Relaxed structures: BaMg on amorphous SiO2

The learned potential PET-MAD made the oxide and the electrode by melting and quenching. DFT then relaxed the atoms toward forces of 0.1 eV/Å.

A periodic stack of oxide and electrode (Ba14Mg14O68Si34), relaxed in r2SCAN:
130
Lattice="10.5 0 0 0 10.5 0 0 0 26.8471" pbc="T T T"
O 4.711 1.615 0.209
O 7.678 8.479 1.042
Si 9.104 7.706 1.075
O 2.56 0.577 1.232
Si 6.182 9.029 1.234
Si 5.28 1.48 1.71
O 10.099 8.814 1.668
O 6.041 0.058 1.851
O 9.319 6.373 2.013
O 5.951 2.906 2.202
O 5.557 7.92 2.205
O 0.453 0.576 2.465
Si 2.028 0.963 2.748
O 3.703 4.553 2.735
O 4.001 1.803 2.804
O 1.354 6.001 2.799
Si 10.045 9.852 2.88
Si 4.652 3.319 3.161
Si 10.288 5.757 3.195
O 8.572 10.438 3.318
O 10.169 4.156 3.418
Si 2.767 5.674 3.527
O 1.622 2.361 3.558
O 3.578 7.07 3.563
Si 5.109 7.523 3.667
O 2.583 10.326 3.803
O 0.083 9.101 4.217
Si 0.307 2.974 4.348
O 5.982 6.356 4.417
O 9.474 2.044 4.636
O 9.881 6.414 4.62
O 5.32 8.832 4.614
Si 8.439 0.795 4.699
O 5.111 3.453 4.681
O 6.855 1.071 4.988
O 2.564 5.19 5.029
Si 2.763 10.346 5.404
O 4.01 0.914 5.627
O 0.895 3.413 5.811
Si 10.445 9.542 5.766
O 9.033 10.37 5.937
Si 5.609 0.97 6.046
Si 6.369 6.344 6.006
O 1.266 10.47 6.084
Si 9.493 6.682 6.17
O 7.855 6.936 6.214
Si 4.922 8.794 6.19
O 3.318 9.008 6.199
Si 5.048 3.653 6.286
Si 2.067 4.526 6.495
O 6.051 4.888 6.63
O 10.209 8.156 6.603
O 3.544 3.675 6.841
O 5.397 7.396 6.823
O 5.758 10.043 6.864
O 5.703 2.303 6.965
O 9.886 5.682 7.305
Ba 9.973 3.359 8.439
Ba 7.856 9.138 8.512
Ba 1.369 7.004 8.771
Ba 3.757 1.998 9.436
Mg 10.479 0.111 10.492
Mg 7.497 1.305 10.954
Ba 6.876 4.996 11.129
Mg 3.071 4.947 11.62
Mg 5.718 8.843 11.581
Mg 0.105 5.303 11.824
Mg 8.871 7.932 11.77
Mg 0.996 2.319 12.348
Ba 2.102 8.632 12.939
Ba 4.541 1.9 13.587
Mg 8.995 3.509 13.895
Ba 7.64 10.158 14.31
Mg 1.682 4.579 14.539
Ba 5.34 6.283 14.564
Mg 9.75 6.705 14.719
Mg 4.168 9.654 16.046
Ba 0.31 0.243 16.126
Mg 7.217 2.976 16.326
Mg 10.217 4.1 16.804
Ba 3.554 2.652 17.647
Mg 6.725 0.082 17.664
Ba 1.944 6.984 17.689
Ba 7.973 6.899 17.969
Si 10.437 9.239 19.426
Ba 8.501 2.398 19.638
O 7.242 0.087 19.675
O 10.436 0.314 20.159
O 6.494 8.035 20.169
O 9.024 8.638 20.213
O 1.237 8.623 20.385
Si 7.557 9.294 20.541
O 4.927 5.875 20.803
O 2.369 6.32 20.769
O 3.924 8.34 20.958
Si 5.301 7.454 21.101
Si 2.357 7.904 21.242
O 0.784 2.393 21.345
O 3.014 3.87 21.397
Si 3.52 5.411 21.495
Si 0.322 0.845 21.614
Si 1.679 3.417 22.231
O 7.363 9.53 22.158
O 5.839 7.501 22.633
O 1.28 0.006 22.662
O 9.554 0.765 22.695
O 0.813 4.721 22.689
O 2.118 7.905 22.854
O 3.644 5.819 23.071
Si 6.678 8.686 23.353
O 2.095 2.647 23.59
Si 0.057 0.021 23.804
Si 2.854 6.948 23.947
O 9.779 6.316 24.114
Si 0.512 5.261 24.211
O 5.614 9.577 24.206
O 7.778 8.042 24.358
O 10.159 9.073 24.394
O 1.756 6.123 24.807
Si 9.302 7.725 24.797
O 3.765 7.826 24.941
O 0.359 1.125 24.961
Si 1.246 2.502 24.972
O 0.364 3.884 25.108
Si 4.523 9.202 25.351
O 3.416 10.376 25.606
O 2.332 2.308 26.141
O 9.451 7.417 26.376
Si 3.215 1.072 26.694
O 5.351 8.979 26.713
